Relaxed point defects in Na2TaAuO4 (C2/c)

Each is one defect in a periodic cell, named by the atoms that it adds and removes. Nearby atoms may have rearranged, and its site needn't be the most stable one. Unless it was free, the lattice is the bulk crystal's, which may come from another functional.

Ta in place of one O atom (Au16Na32O63Ta17, charge -1), loosely relaxed in r2SCAN:
128
Lattice="-0.1867 6.6745 10.8881 -0.1867 -6.6745 10.8881 11.525 -3.3373 5.4228" pbc="T T T"
O 1.603 -0.645 2.157
Au 5.695 -0.913 4.144
O 3.658 -0.648 4.257
Ta 8.927 -2.435 4.899
O 1.559 0.613 4.909
O 1.392 -2.226 5.22
Ta 2.562 -0.935 5.951
O 7.795 -2.753 6.592
Au 5.771 -2.515 6.688
O 3.775 -2.19 6.669
Na 11.494 -2.503 6.797
Na -0.105 0.786 6.815
Na -0.072 3.891 6.815
Au 5.621 0.86 6.855
O 3.591 0.624 6.979
Na 8.488 -0.853 7.649
O 1.514 -0.67 7.644
Ta 8.879 -4.243 7.67
O 1.381 -4.46 7.93
O 1.346 2.205 7.896
O 9.852 -2.706 8.686
Ta 2.502 0.914 8.663
Na 2.848 -2.515 8.761
O 3.699 2.233 9.279
O 3.732 -4.504 9.351
O 7.765 -3.99 9.368
Au 5.735 -4.215 9.469
Na 11.441 -4.147 9.55
Na -0.078 2.665 9.598
O 7.541 -1.192 9.734
O 3.44 -0.582 9.847
Au 5.506 -0.881 9.882
O 1.49 -6.051 10.324
O 1.329 0.734 10.314
Na 8.561 0.751 10.279
Na 8.534 -5.893 10.365
Ta 8.754 -2.452 10.442
O 1.36 4.425 10.649
O 1.339 -2.398 10.677
O 10.005 -1.179 11.095
Na 2.645 -4.177 11.368
O 9.89 -4.111 11.408
Ta 2.067 -0.821 11.415
Na 2.855 2.582 11.367
Au 5.716 1.281 11.879
O 7.847 -2.758 12.104
O 3.715 4.523 12.115
Na 11.387 -5.998 12.229
Au 5.147 -2.865 12.206
Au 5.549 -5.787 12.323
O 8.008 1.018 12.33
O 3.513 -6.027 12.417
O 7.552 -5.57 12.396
O 3.022 0.719 12.526
Na 8.711 -0.877 13.032
O 0.988 -0.769 12.997
Na 8.54 -7.494 13.09
Ta 8.783 -4.294 13.087
Ta 4.432 -0.561 13.113
Ta 8.918 2.358 13.113
O 1.233 -4.495 13.375
O 0.953 2.364 13.38
O 9.906 -5.655 13.848
O 10.132 1.149 13.935
Ta 2.43 -5.766 14.113
O 9.887 -2.825 14.138
Na 2.367 -2.655 14.091
Na 2.591 4.217 14.092
Ta 2.076 1.129 14.233
Au 5.598 2.267 14.664
O 7.793 2.696 14.72
O 3.595 -4.475 14.822
O 7.691 -3.992 14.783
O 3.07 -0.638 14.77
Na 11.334 -7.429 14.925
Na 11.351 -4.3 14.927
Au 5.632 -4.159 14.87
O 3.342 2.291 14.851
O 7.84 -1.138 14.96
O 7.511 -7.85 15.098
Au 5.685 -0.381 15.387
Na 8.435 -5.903 15.791
Ta 8.785 -2.425 15.778
Na 8.538 0.8 15.803
O 1.181 0.682 15.91
O 1.182 -2.253 16.095
O 9.842 -7.784 16.601
O 9.92 -1.137 16.617
Ta 2.337 -0.913 16.744
Na 2.613 -4.145 16.843
O 9.767 -4.102 16.911
Na 2.596 2.587 16.926
O 9.749 2.687 16.876
Au 5.611 -2.45 17.444
O 3.598 -2.156 17.368
O 7.646 -2.728 17.454
Na 11.16 -6.016 17.612
Na 11.28 0.654 17.624
Na -0.283 0.887 17.724
O 7.432 -5.559 17.819
Na 11.138 -2.47 17.796
O 3.406 0.638 17.802
Au 5.466 0.92 17.812
O 7.484 1.134 17.89
Ta 8.652 -4.298 18.523
Na 8.392 -0.827 18.515
O 1.357 -0.677 18.46
O 9.74 -5.638 19.317
O 9.838 1.12 19.293
Na 2.586 -2.515 19.479
Ta 2.356 0.903 19.513
O 9.655 -2.733 19.583
Au 5.525 -4.148 20.226
O 7.557 -3.963 20.223
Na 11.144 -7.42 20.291
Na 11.187 -4.253 20.432
Na 11.119 -0.417 20.429
Au 5.428 -0.896 20.48
Na -0.275 -0.814 20.471
O 7.425 -1.159 20.568
O 3.391 -0.659 20.557
Ta 8.647 -2.427 21.288
O 9.75 -1.067 22.011
O 9.741 -3.892 22.287
Ta 2.305 -0.926 22.26
O 7.578 -2.749 22.974
Au 5.545 -2.47 23.105
O 9.732 -2.595 25.091

Ta in place of one O atom (Au16Na32O63Ta17, charge -3), loosely relaxed in r2SCAN:
128
Lattice="-0.1867 6.6745 10.8881 -0.1867 -6.6745 10.8881 11.525 -3.3373 5.4228" pbc="T T T"
O 1.499 -0.747 2.096
Au 5.658 -0.938 4.126
O 3.619 -0.718 4.202
Ta 8.888 -2.441 4.919
O 1.507 0.524 4.886
O 1.382 -2.317 5.168
Ta 2.512 -0.984 5.9
O 7.769 -2.769 6.605
Au 5.737 -2.559 6.647
O 3.744 -2.255 6.6
Na 11.47 -2.519 6.802
Au 5.618 0.831 6.848
Na -0.098 3.85 6.801
O 3.585 0.578 6.919
Na 8.501 -0.844 7.637
O 1.457 -0.705 7.553
Ta 8.875 -4.262 7.694
O 1.297 2.166 7.862
O 1.339 -4.45 7.95
Na 2.791 -2.618 8.648
Ta 2.497 0.876 8.616
O 9.878 -2.752 8.671
O 3.681 2.206 9.222
O 3.691 -4.541 9.356
O 7.764 -4.009 9.379
Au 5.706 -4.205 9.512
Na 11.44 -4.214 9.514
O 3.326 -0.695 9.544
Na -0.094 -0.965 9.568
Na -0.086 2.623 9.569
O 7.64 -1.218 9.665
O 1.425 -6.074 10.328
Na 8.486 0.763 10.265
Na 8.532 -5.889 10.404
Ta 8.778 -2.459 10.438
O 1.452 0.711 10.376
O 1.342 4.375 10.59
O 1.448 -2.341 10.8
Au 5.719 -0.758 10.824
O 10.045 -1.188 11.092
Ta 2.517 -0.867 11.294
Na 2.485 -4.273 11.364
O 9.913 -4.155 11.412
Na 2.832 2.537 11.363
Au 4.854 -2.993 11.977
Au 5.654 1.689 11.971
O 7.908 -2.757 12.119
O 3.67 4.515 12.114
Na 11.356 -5.95 12.189
Na 11.407 -2.596 12.214
O 3.471 -6.071 12.427
Au 5.528 -5.782 12.396
O 7.55 -5.573 12.444
O 7.984 0.985 12.353
O 3.219 0.64 12.529
Na 8.801 -0.877 13.005
Na 8.563 -7.48 13.107
Ta 8.785 -4.292 13.134
O 1.179 -0.619 13.065
Ta 8.862 2.355 13.097
O 1.211 -4.516 13.347
Ta 4.645 -0.536 13.25
O 1.031 2.333 13.348
O 9.939 -5.668 13.874
O 10.109 1.179 13.915
Ta 2.445 -5.757 14.133
O 10.003 -2.784 14.143
Na 2.421 -2.647 14.086
Ta 2.024 0.946 14.139
Na 2.587 4.089 14.08
Au 5.462 -2.78 14.549
O 3.433 2.103 14.748
Au 5.541 2.351 14.731
O 7.688 2.684 14.718
O 7.814 -3.961 14.798
Na 11.251 -7.425 14.902
O 3.484 -4.528 14.921
O 7.958 -1.075 14.922
O 3.148 -0.659 14.918
O 7.482 -7.848 15.11
Au 5.758 -0.288 15.647
Ta 8.823 -2.415 15.734
Na 8.409 -5.886 15.791
Na 8.576 0.821 15.821
O 1.153 0.687 15.871
O 1.164 -2.254 16.102
O 9.808 -7.798 16.606
O 9.965 -1.141 16.641
Ta 2.359 -0.94 16.744
Na 2.563 2.512 16.813
Na 2.577 -4.154 16.871
O 9.831 -4.12 16.927
O 9.709 2.672 16.864
O 7.692 -2.729 17.436
Au 5.612 -2.512 17.469
O 3.557 -2.185 17.461
Na 11.284 -2.52 17.626
Na 11.31 0.628 17.632
Na 11.3 -5.883 17.694
Na -0.3 0.887 17.693
O 7.427 -5.538 17.825
O 3.376 0.643 17.822
Au 5.43 0.983 17.944
O 7.461 1.117 17.938
Ta 8.679 -4.275 18.503
Na 8.443 -0.843 18.496
O 1.311 -0.652 18.467
O 9.755 -5.621 19.32
O 9.83 1.077 19.276
Na 2.524 -2.534 19.5
Ta 2.3 0.876 19.517
O 9.673 -2.718 19.584
Au 5.513 -4.15 20.174
O 7.56 -3.93 20.199
Na 11.151 -7.444 20.274
Na 11.133 -0.523 20.383
Na 11.159 -4.251 20.475
O 7.402 -1.136 20.546
Au 5.39 -0.888 20.461
Na -0.305 -0.826 20.456
O 3.348 -0.663 20.555
Ta 8.615 -2.411 21.267
O 9.74 -1.064 21.991
O 9.688 -3.894 22.285
Ta 2.232 -0.961 22.275
O 7.576 -2.687 22.977
Au 5.535 -2.296 23.115
O 9.673 -2.616 25.106

Ta in place of one O atom (Au16Na32O63Ta17, charge +2, atomic moments summing to 0.8 μB), loosely relaxed in r2SCAN:
128
Lattice="-0.1867 6.6745 10.8881 -0.1867 -6.6745 10.8881 11.525 -3.3373 5.4228" pbc="T T T"
O 1.585 -0.65 2.155
Au 5.68 -0.894 4.151
O 3.643 -0.655 4.242
O 1.535 0.603 4.897
Ta 8.893 -2.42 4.953
O 1.386 -2.262 5.187
Ta 2.541 -0.958 5.91
O 7.772 -2.728 6.625
O 3.751 -2.21 6.638
Au 5.747 -2.499 6.708
Na 11.484 -2.502 6.805
Au 5.633 0.834 6.845
O 3.595 0.613 6.945
O 1.499 -0.66 7.616
Ta 8.843 -4.241 7.697
Na 8.486 -0.845 7.695
O 1.377 -4.488 7.913
O 1.335 2.222 7.864
Ta 2.494 0.927 8.574
O 9.817 -2.699 8.719
Na 2.785 -2.504 8.695
O 3.699 2.213 9.243
O 3.708 -4.431 9.386
O 7.741 -3.978 9.388
Au 5.724 -4.202 9.456
Na 11.418 -4.157 9.545
Na -0.12 2.672 9.561
Na -0.117 5.852 9.595
O 7.511 -1.156 9.775
O 3.45 -0.596 9.795
Au 5.501 -0.868 9.851
O 1.479 -6.029 10.327
O 1.316 0.728 10.273
Na 8.521 -5.885 10.386
Na 8.61 0.754 10.373
Ta 8.734 -2.432 10.476
O 1.35 4.438 10.646
O 1.294 -2.329 10.689
O 9.963 -1.143 11.125
Ta 2.098 -0.764 11.314
Na 2.752 2.652 11.281
Na 2.591 -4.151 11.399
O 9.835 -4.062 11.434
Au 5.827 1.478 11.802
Au 5.157 -3.046 12.095
O 7.791 -2.718 12.14
O 3.709 4.521 12.097
Na 11.348 -5.967 12.205
Na 11.399 -2.537 12.214
Na 11.391 0.538 12.195
Au 5.533 -5.846 12.345
O 3.246 0.785 12.315
O 3.497 -6.034 12.416
O 7.526 -5.568 12.42
O 7.859 1.002 12.447
Ta 4.575 -0.641 12.685
Na 8.521 -7.488 13.108
Ta 8.719 -4.269 13.104
O 1.233 -0.598 13.072
Ta 8.875 2.372 13.148
Na 8.622 -0.881 13.178
O 1.237 -4.47 13.368
O 1.137 2.335 13.42
O 9.877 -5.599 13.857
O 10.068 1.134 13.93
Ta 2.408 -5.765 14.111
Na 2.468 -2.639 14.111
Ta 2.273 1.033 14.075
Na 2.678 4.154 14.104
O 9.794 -2.729 14.187
O 3.669 -0.704 14.453
O 3.596 -4.494 14.823
O 7.653 -3.95 14.821
O 3.604 2.148 14.758
Au 5.644 2.41 14.78
O 7.691 2.671 14.765
Na 11.296 -7.414 14.896
Au 5.613 -4.186 14.897
Na 11.313 -4.242 14.885
O 7.49 -7.85 15.116
Au 5.643 -0.844 15.126
O 7.606 -1.102 15.239
Na 8.397 -5.895 15.798
O 1.482 0.535 15.793
Ta 8.777 -2.454 15.87
Na 8.544 0.823 15.861
O 1.245 -2.24 16.07
O 9.832 -7.778 16.596
O 9.898 -1.118 16.603
Na 2.624 -4.14 16.825
Na 2.64 2.533 16.845
O 9.737 -4.005 16.912
Ta 2.288 -0.945 16.948
O 9.718 2.699 16.899
O 7.624 -2.737 17.54
O 3.603 -2.172 17.474
Na 11.15 -6.073 17.606
Au 5.599 -2.478 17.578
Na 11.294 0.737 17.648
O 7.443 -5.565 17.848
Na 11.155 -2.423 17.842
O 3.409 0.607 17.837
Au 5.456 0.861 17.769
O 7.443 1.153 17.869
Na 8.355 -0.8 18.541
O 1.282 -0.733 18.519
Ta 8.632 -4.301 18.581
O 9.78 -5.611 19.319
O 9.803 1.109 19.299
O 9.676 -2.732 19.62
Na 2.565 -2.531 19.561
Ta 2.387 0.955 19.579
Au 5.511 -4.137 20.172
O 7.555 -3.978 20.249
Na 11.136 -7.456 20.295
Na 11.243 -4.237 20.432
Na 11.152 -0.445 20.397
Au 5.423 -0.881 20.484
O 7.42 -1.166 20.593
O 3.385 -0.631 20.557
Ta 8.645 -2.418 21.302
O 9.779 -1.09 22.024
O 9.699 -3.945 22.325
Ta 2.294 -0.912 22.274
O 7.559 -2.745 22.986
Au 5.537 -2.401 23.084
Na 11.206 -2.461 23.18
O 9.649 -2.664 25.099

Ta in place of one O atom (Au16Na32O63Ta17, charge +4, atomic moments summing to 0.9 μB), loosely relaxed in r2SCAN:
128
Lattice="-0.1867 6.6745 10.8881 -0.1867 -6.6745 10.8881 11.525 -3.3373 5.4228" pbc="T T T"
O 1.582 -0.641 2.147
O 3.656 -0.565 4.25
Ta 8.862 -2.42 4.933
O 1.523 0.636 4.877
O 1.384 -2.218 5.159
Ta 2.529 -0.933 5.904
O 7.764 -2.728 6.606
O 3.756 -2.173 6.615
Au 5.745 -2.478 6.677
Na 11.495 -2.525 6.739
O 3.594 0.678 6.931
Au 5.638 0.851 6.857
O 1.516 -0.645 7.621
Ta 8.859 -4.233 7.696
Na 8.571 -0.85 7.657
O 1.375 -4.47 7.872
O 1.319 2.205 7.946
Ta 2.539 0.935 8.567
O 9.809 -2.714 8.712
Na 2.767 -2.53 8.668
O 3.711 2.19 9.344
O 3.699 -4.456 9.374
O 7.706 -3.965 9.365
Na 11.284 -0.803 9.409
Au 5.689 -4.181 9.471
Na -0.115 -0.944 9.452
Na 11.396 -4.143 9.558
Au 5.589 -0.906 9.618
O 7.564 -1.137 9.686
O 3.583 -0.607 9.674
O 1.456 -6.049 10.304
Na 8.51 -5.922 10.294
O 1.451 0.587 10.376
Na 8.527 0.772 10.403
Ta 8.706 -2.443 10.461
O 1.311 4.439 10.632
O 1.597 -2.267 10.824
O 9.911 -1.143 11.141
Ta 2.49 -0.725 11.337
Na 2.75 -4.157 11.408
O 9.807 -4.058 11.389
Na 2.735 2.599 11.359
O 3.681 4.493 12.048
O 7.704 -2.752 12.095
Au 5.125 -2.144 12.134
Na 11.368 -6.047 12.161
Na 11.375 -2.529 12.236
Na 11.327 0.585 12.172
Au 5.522 -5.854 12.28
O 7.517 -5.614 12.317
O 3.493 -6.048 12.404
O 3.555 0.702 12.462
Au 5.599 0.875 12.5
O 7.579 1.1 12.464
Ta 8.71 -4.343 13.021
O 1.485 -0.607 13.05
Na 8.467 -7.513 13.063
Na 8.571 -0.84 13.099
Ta 8.782 2.426 13.128
O 1.195 -4.468 13.335
O 1.153 2.227 13.323
O 9.893 -5.62 13.8
O 9.921 1.108 13.862
Ta 2.362 -5.762 14.067
O 9.742 -2.794 14.137
Na 2.292 -2.597 14.066
Ta 2.351 1.037 14.066
Na 2.549 4.241 14.07
O 3.564 -4.419 14.721
Ta 5.394 -1.567 14.695
O 3.48 2.345 14.75
O 7.671 2.775 14.746
Au 5.455 3.331 14.655
Na 11.229 -7.538 14.777
Au 5.58 -4.291 14.778
O 7.61 -4.126 14.757
O 7.29 -1.472 14.951
Na 11.337 -0.585 14.958
O 7.499 -7.765 15.138
Au 5.519 -7.339 15.093
O 3.613 -1.072 15.136
Au 5.714 0.849 15.381
Na 8.545 -5.922 15.805
Ta 8.737 -2.582 15.796
O 1.521 0.532 15.765
Na 8.502 0.796 15.831
O 1.187 -2.263 16.111
O 9.871 -7.806 16.54
O 9.728 -1.139 16.467
Na 2.542 -4.159 16.769
O 9.71 -4.015 16.821
Ta 2.349 -1.008 16.875
Na 2.669 2.525 16.858
O 9.683 2.687 16.866
O 7.55 -2.776 17.434
Au 5.542 -2.538 17.452
Na 11.301 -6.135 17.568
O 3.566 -2.291 17.565
Na 11.3 0.795 17.647
Na 11.238 -2.506 17.688
Na -0.283 0.823 17.654
O 7.447 -5.588 17.825
O 3.455 0.561 17.881
Au 5.482 0.792 17.99
O 7.454 1.102 17.96
Na 8.4 -0.865 18.482
O 1.314 -0.679 18.492
Ta 8.636 -4.327 18.558
O 9.824 -5.611 19.235
O 9.827 1.122 19.282
O 9.65 -2.754 19.535
Ta 2.339 0.932 19.541
Na 2.538 -2.55 19.587
O 7.55 -4.033 20.209
Au 5.524 -4.235 20.303
Na 11.185 -0.494 20.336
Na 11.254 -4.221 20.408
Na -0.326 -0.844 20.385
O 7.401 -1.201 20.515
Au 5.414 -0.889 20.46
O 3.388 -0.633 20.561
Ta 8.626 -2.443 21.244
O 9.781 -1.14 21.953
Ta 2.282 -0.916 22.233
O 9.623 -3.992 22.293
O 7.509 -2.738 22.904
Au 5.491 -2.464 22.919
O 9.605 -2.675 25.014

Ta in place of one O atom (Au16Na32O63Ta17, charge -2, atomic moments summing to 0.7 μB), loosely relaxed in r2SCAN:
128
Lattice="-0.1867 6.6745 10.8881 -0.1867 -6.6745 10.8881 11.525 -3.3373 5.4228" pbc="T T T"
O 1.511 -0.748 2.091
Au 5.657 -0.933 4.129
O 3.62 -0.711 4.206
Ta 8.887 -2.434 4.924
O 1.508 0.53 4.885
O 1.378 -2.313 5.166
Ta 2.509 -0.984 5.896
O 7.765 -2.764 6.607
Au 5.735 -2.552 6.649
O 3.742 -2.248 6.599
Na 11.47 -2.522 6.799
Au 5.62 0.831 6.848
Na -0.098 3.853 6.793
O 3.587 0.581 6.921
Na 8.489 -0.84 7.647
O 1.462 -0.7 7.56
Ta 8.87 -4.257 7.694
O 1.349 -4.461 7.948
O 1.306 2.167 7.861
Na 2.79 -2.612 8.646
Ta 2.501 0.877 8.598
O 9.861 -2.751 8.674
O 3.684 2.196 9.226
O 3.699 -4.533 9.36
O 7.752 -4.012 9.378
Au 5.708 -4.217 9.501
Na 11.431 -4.207 9.516
Na -0.121 -0.962 9.551
O 3.338 -0.693 9.571
Na -0.086 2.631 9.564
O 7.613 -1.219 9.678
O 1.441 -6.08 10.322
Na 8.489 0.76 10.274
Na 8.531 -5.889 10.407
Ta 8.763 -2.455 10.441
O 1.439 0.708 10.375
O 1.351 4.375 10.589
O 1.433 -2.329 10.792
Au 5.712 -0.734 10.861
O 10.03 -1.184 11.089
Ta 2.467 -0.836 11.278
Na 2.49 -4.263 11.363
O 9.896 -4.147 11.417
Na 2.816 2.535 11.356
Au 4.905 -3.006 11.984
Au 5.648 1.666 11.986
O 7.884 -2.753 12.12
O 3.683 4.501 12.109
Na 11.344 -5.947 12.184
Na 11.4 -2.591 12.211
O 3.476 -6.073 12.423
Au 5.523 -5.795 12.403
O 7.536 -5.573 12.447
O 7.968 0.991 12.366
O 3.231 0.627 12.53
Na 8.789 -0.876 13.015
Na 8.553 -7.482 13.107
Ta 8.77 -4.289 13.134
O 1.185 -0.62 13.053
Ta 8.861 2.356 13.104
O 1.208 -4.52 13.338
Ta 4.621 -0.61 13.311
O 1.037 2.335 13.341
O 9.924 -5.662 13.871
O 10.11 1.177 13.914
Ta 2.441 -5.76 14.128
O 9.986 -2.775 14.141
Na 2.384 -2.666 14.085
Ta 2.042 0.964 14.125
Na 2.595 4.104 14.082
Au 5.497 -2.821 14.563
O 3.449 2.115 14.741
Au 5.551 2.375 14.748
O 7.681 2.681 14.727
O 7.797 -3.951 14.802
Na 11.244 -7.428 14.886
O 3.484 -4.521 14.9
O 7.951 -1.065 14.947
O 3.183 -0.676 14.872
O 7.479 -7.847 15.111
Au 5.801 -0.287 15.637
Ta 8.827 -2.414 15.743
Na 8.399 -5.881 15.791
Na 8.619 0.822 15.831
O 1.194 0.669 15.86
O 1.185 -2.247 16.097
O 9.809 -7.793 16.605
O 9.972 -1.139 16.64
Ta 2.372 -0.941 16.751
Na 2.567 2.519 16.813
Na 2.592 -4.156 16.86
O 9.82 -4.109 16.926
O 9.707 2.677 16.869
O 7.688 -2.722 17.444
Au 5.624 -2.51 17.481
O 3.58 -2.185 17.451
Na 11.266 -2.521 17.645
Na 11.312 0.637 17.631
Na 11.273 -5.899 17.676
Na -0.292 0.88 17.687
O 7.425 -5.535 17.827
O 3.395 0.648 17.816
Au 5.437 0.979 17.931
O 7.455 1.121 17.921
Ta 8.674 -4.276 18.509
Na 8.446 -0.836 18.5
O 1.337 -0.659 18.452
O 9.754 -5.618 19.321
O 9.821 1.079 19.273
Na 2.536 -2.539 19.499
Ta 2.317 0.878 19.52
O 9.672 -2.717 19.59
Au 5.514 -4.154 20.181
O 7.557 -3.932 20.203
Na 11.131 -7.459 20.26
Na 11.128 -0.517 20.378
Na 11.166 -4.249 20.473
Au 5.397 -0.89 20.459
Na -0.303 -0.824 20.46
O 3.359 -0.666 20.55
O 7.405 -1.138 20.55
Ta 8.617 -2.413 21.269
O 9.743 -1.069 21.996
O 9.683 -3.895 22.291
Ta 2.243 -0.963 22.27
O 7.558 -2.694 22.977
Au 5.532 -2.323 23.1
O 9.666 -2.621 25.108

Ta in place of one O atom (Au16Na32O63Ta17, charge -4, atomic moments summing to 0.7 μB), loosely relaxed in r2SCAN:
128
Lattice="-0.1867 6.6745 10.8881 -0.1867 -6.6745 10.8881 11.525 -3.3373 5.4228" pbc="T T T"
O 1.518 -0.743 2.115
Au 5.693 -0.917 4.125
O 3.647 -0.694 4.227
Ta 8.948 -2.413 4.884
O 1.516 0.536 4.9
O 1.382 -2.282 5.19
Ta 2.529 -0.97 5.922
O 7.811 -2.734 6.589
O 3.773 -2.221 6.633
Au 5.778 -2.519 6.656
Na 11.489 -2.517 6.807
Na -0.111 0.745 6.798
Na -0.074 3.833 6.799
O 3.58 0.6 6.945
Au 5.614 0.848 6.857
Na 8.549 -0.831 7.622
O 1.466 -0.7 7.573
Ta 8.902 -4.232 7.675
O 1.29 2.156 7.897
O 1.371 -4.444 7.953
O 9.904 -2.729 8.68
Na 2.835 -2.599 8.698
Ta 2.505 0.866 8.654
O 3.668 2.215 9.26
O 3.704 -4.555 9.376
O 7.775 -3.978 9.368
Au 5.718 -4.199 9.515
Na 11.447 -4.194 9.52
Na -0.128 -0.956 9.534
O 7.664 -1.197 9.636
O 3.319 -0.662 9.614
Na -0.113 2.616 9.575
O 1.441 -6.085 10.332
Na 8.487 0.781 10.263
Na 8.535 -5.872 10.371
Ta 8.787 -2.44 10.427
O 1.397 0.688 10.396
O 1.344 4.374 10.613
O 1.382 -2.372 10.666
Au 5.793 -0.711 10.886
O 10.059 -1.176 11.094
Ta 2.373 -0.903 11.337
Na 2.401 -4.295 11.351
O 9.919 -4.138 11.402
Na 2.832 2.513 11.414
Au 4.672 -2.881 11.919
Au 5.666 1.709 11.893
O 7.907 -2.735 12.107
O 3.684 4.523 12.128
Na 11.343 -5.934 12.175
O 8.035 1.043 12.349
O 3.467 -6.054 12.431
Au 5.517 -5.722 12.359
O 7.544 -5.551 12.407
O 3.185 0.589 12.587
O 1.146 -0.81 12.928
Na 8.813 -0.845 12.988
Na 8.583 -7.448 13.088
Ta 8.775 -4.276 13.115
Ta 8.94 2.39 13.105
Ta 4.701 -0.496 13.309
O 0.946 2.253 13.271
O 1.21 -4.516 13.359
O 9.932 -5.647 13.848
O 10.173 1.178 13.897
Ta 2.449 -5.755 14.139
O 9.984 -2.769 14.136
Na 2.394 -2.647 14.107
Na 2.568 4.169 14.08
Ta 2.033 1.021 14.202
Au 5.391 -2.857 14.492
Au 5.709 1.679 14.534
O 7.911 2.747 14.743
O 7.802 -3.972 14.779
Na 11.294 -7.366 14.896
O 3.48 -4.528 14.948
O 7.934 -1.082 14.881
O 3.109 -0.643 14.909
O 3.147 2.262 14.87
O 7.523 -7.814 15.105
Ta 8.786 -2.42 15.721
Na 8.445 -5.87 15.795
Au 5.694 -0.585 15.822
Na 8.481 0.829 15.811
O 1.091 0.631 15.875
O 1.161 -2.27 16.096
O 9.878 -7.762 16.613
O 9.929 -1.159 16.636
Ta 2.351 -0.949 16.751
Na 2.522 -4.168 16.884
O 9.806 -4.145 16.902
Na 2.53 2.557 16.907
O 9.761 2.699 16.876
O 7.685 -2.754 17.44
Au 5.56 -2.661 17.55
O 3.493 -2.228 17.506
Na 11.252 -5.944 17.634
Na 11.253 -2.578 17.623
Na 11.282 0.594 17.605
Na -0.284 0.916 17.699
O 7.426 -5.554 17.824
O 3.362 0.642 17.815
Au 5.43 1.049 17.889
O 7.484 1.153 17.939
Ta 8.675 -4.28 18.497
Na 8.409 -0.838 18.479
O 1.311 -0.655 18.48
O 9.754 -5.631 19.312
O 9.847 1.099 19.272
Na 2.479 -2.55 19.524
Ta 2.315 0.867 19.517
O 9.675 -2.73 19.565
Au 5.51 -4.146 20.192
O 7.562 -3.923 20.197
Na 11.142 -7.422 20.264
Na 11.17 -4.269 20.446
Na 11.136 -0.499 20.352
O 7.412 -1.134 20.537
Au 5.399 -0.901 20.458
Na -0.289 -0.813 20.475
O 3.358 -0.679 20.559
Ta 8.64 -2.403 21.264
O 9.754 -1.032 21.963
O 9.737 -3.861 22.263
Ta 2.247 -0.965 22.28
O 7.619 -2.664 22.979
Au 5.561 -2.288 23.154
O 9.783 -2.517 25.081

Ta in place of one Na atom (Au16Na31O64Ta17, charge +4), loosely relaxed in r2SCAN:
128
Lattice="-0.1867 6.6745 10.8881 -0.1867 -6.6745 10.8881 11.525 -3.3373 5.4228" pbc="T T T"
O 1.633 -0.443 2.222
Na -0.008 -0.799 4.022
Au 5.91 -0.921 4.239
O 3.841 -0.794 4.274
Ta 8.567 -2.753 4.849
O 1.692 0.608 4.808
O 1.4 -2.209 5.18
Ta 2.514 -0.951 6.027
O 7.769 -2.669 6.661
O 3.712 -2.216 6.704
Au 5.721 -2.464 6.778
Au 5.671 0.847 6.922
Na -0.053 3.989 6.87
O 3.616 0.623 6.963
Na 8.613 -0.803 7.614
O 1.457 -0.64 7.614
Ta 8.851 -4.237 7.706
O 1.317 -4.447 7.931
O 1.372 2.239 7.891
Ta 2.544 0.975 8.647
O 9.867 -2.684 8.695
Na 2.708 -2.586 8.703
O 7.754 -3.982 9.335
O 3.69 -4.486 9.376
Au 5.7 -4.21 9.435
Na -0.138 -0.798 9.403
O 3.726 2.212 9.398
Na -0.129 2.672 9.529
O 7.587 -1.155 9.65
Au 5.573 -0.911 9.567
O 3.508 -0.667 9.668
O 1.418 -6.026 10.346
O 1.458 0.684 10.309
Na 8.532 -5.872 10.356
Ta 8.799 -2.402 10.383
Na 8.525 0.749 10.352
O 1.259 4.457 10.7
O 1.068 -2.105 10.781
O 9.957 -1.097 11.106
Na 2.67 -4.136 11.412
O 9.801 -3.967 11.413
Ta 2.513 -0.803 11.382
Na 2.738 2.581 11.434
O 7.678 -2.713 12.048
O 3.604 -2.179 12.017
Au 5.629 -2.487 12.118
O 3.632 4.554 12.142
Na 11.352 -6.011 12.159
Ta -0.21 -2.524 12.248
Au 5.552 -5.782 12.284
Na -0.189 -5.7 12.266
Na 11.345 -2.479 12.307
Au 5.508 0.841 12.313
O 3.519 -5.982 12.364
O 7.549 -5.563 12.369
O 3.429 0.613 12.435
O 7.522 1.138 12.36
O 1.253 -0.692 13.028
Ta 8.775 2.367 13.014
Na 8.49 -7.465 13.108
Ta 8.72 -4.279 13.073
O 0.878 -3.735 13.11
Na 8.447 -0.804 13.055
O 1.186 2.219 13.367
O 9.898 -5.559 13.804
O 9.877 1.088 13.848
O 9.764 -2.685 14.116
Na 2.627 -2.5 14.097
Na 2.562 4.07 14.116
Ta 2.819 -6.073 14.212
Ta 2.293 0.905 14.156
O 3.533 -4.421 14.734
Na 11.125 -7.464 14.782
Au 5.59 -4.169 14.831
O 7.654 -3.975 14.79
O 3.477 2.188 14.826
O 7.509 2.55 14.782
Au 5.464 2.381 14.89
Au 5.461 -0.891 15.02
Na 11.329 2.503 14.988
Na -0.022 -4.121 15.139
O 7.482 -1.174 15.093
O 3.42 -0.625 15.116
O 7.755 -7.731 15.222
Ta 8.707 -2.411 15.748
Na 8.512 -5.788 15.842
O 1.296 0.624 15.811
Na 8.456 0.701 15.796
O 1.234 -2.246 16.125
O 9.837 -1.11 16.532
O 10.246 -7.094 16.824
Na 2.667 -4.131 16.814
Ta 2.404 -0.95 16.847
O 9.704 2.886 16.842
O 9.846 -4.051 16.899
Na 2.576 2.532 16.87
O 7.665 -2.743 17.496
O 3.605 -2.212 17.545
Au 5.601 -2.511 17.602
Na 11.293 -2.44 17.648
Na -0.252 0.832 17.628
Na 11.278 0.518 17.654
Au 5.455 0.908 17.738
O 7.472 1.211 17.789
O 7.5 -5.517 17.92
O 3.415 0.636 17.864
Ta 8.613 -4.148 18.548
Na 8.325 -0.768 18.496
O 1.317 -0.649 18.51
O 10.039 -5.456 19.149
O 9.836 1.121 19.247
Ta 2.302 0.931 19.54
O 9.639 -2.659 19.614
Na 2.597 -2.53 19.567
O 7.601 -4.005 20.263
Au 5.552 -4.23 20.376
Na 11.175 -0.642 20.368
Na 11.227 -4.167 20.543
O 7.379 -1.128 20.55
Au 5.372 -0.853 20.49
O 3.336 -0.638 20.597
Ta 8.557 -2.371 21.291
O 9.739 -1.112 22.041
Ta 2.238 -0.895 22.239
O 9.631 -4.005 22.304
O 7.501 -2.709 22.984
Au 5.453 -2.44 23.087
O 9.471 -2.771 25.101
